Relaxed structures from a DFT study of these cases:
- bulk wurtzite Al0.67Sc0.33N; ordered alloy with zigzag chains of the rarer cation, stress-free
- bulk hcp Zr; stress-free
- a shorted capacitor of wurtzite Al0.67Sc0.33N (0001) between Zr(0001) electrodes; 8 cation planes thick, ordered alloy with zigzag chains of the rarer cation, hcp Zr strained to fit the film, single domain

They can include metastable forms, forms that only their symmetry keeps from distorting, and reference structures, such as a clean host or a free molecule. Many lattices were held, and may come from another functional. Learned potentials proposed many of the starting structures, and made any amorphous part.

An electrode's bulk crystal (Zr), relaxed in r2SCAN+rVV10 with the lattice free:
{"group": "P6_3/mmc", "cell": {"a": 3.236, "c": 5.14}, "sites": [["Zr", "2c", "1/3", "2/3", 0.25]]}

A periodic stack of film and electrode (16 Al, 24 N, 8 Sc and 12 Zr atoms), relaxed in r2SCAN+rVV10 with its third lattice vector free:
60
Lattice="5.6364 0 0 -2.8182 4.9051 0 0.1414 0.0224 29.8591" pbc="T T T"
N 2.952 1.79 1.755
N 0.132 3.081 1.763
N 2.723 4.89 2.154
Al -0.925 1.68 2.432
Al 1.897 3.193 2.427
Sc -0.799 4.889 2.365
N 4.604 1.791 4.302
N 1.787 3.076 4.299
N -0.758 4.886 4.523
Sc 2.762 4.886 4.754
Al 2.844 1.669 4.933
Al 0.027 3.199 4.93
N 2.917 1.77 6.803
N 0.1 3.097 6.8
N 2.674 4.886 6.951
Sc -0.876 4.885 7.274
Al 4.696 1.653 7.393
Al 1.877 3.214 7.393
N 4.623 1.757 9.276
N 1.804 3.11 9.275
N -0.788 4.886 9.442
Sc 2.771 4.886 9.789
Al 2.838 1.655 9.861
Al 0.02 3.212 9.864
N 2.912 1.753 11.742
N 0.095 3.114 11.747
N 2.693 4.886 11.963
Al 4.691 1.668 12.338
Al 1.876 3.198 12.341
Sc -0.856 4.887 12.299
N 4.597 1.783 14.213
N 1.789 3.08 14.218
N -0.77 4.881 14.5
Sc 2.729 4.896 14.736
Al 0.029 3.183 14.828
Al 2.846 1.686 14.866
N 2.906 1.819 16.743
N 5.509 0.053 16.823
Sc -0.843 4.868 17.083
Al 1.852 3.289 17.348
Al 4.723 1.725 17.375
Zr 2.834 1.767 19.647
Zr 2.766 4.901 19.568
Zr 0.054 3.276 19.744
N 1.927 3.343 20.982
Zr 3.844 0.064 22.23
Zr 1.013 1.717 22.245
Zr 3.737 3.346 22.257
Zr 5.656 0.052 24.873
Zr 2.875 1.722 24.883
Zr 0.104 3.359 24.86
N 1.933 3.351 26.119
Zr 0.987 1.794 27.453
Zr 3.771 3.22 27.451
Zr 1.008 4.899 27.549
N 4.742 1.664 28.974
N 1.92 3.306 29.026
Al 2.879 1.733 29.731
Al 0.053 3.222 29.744
Sc 0.197 0.03 29.841
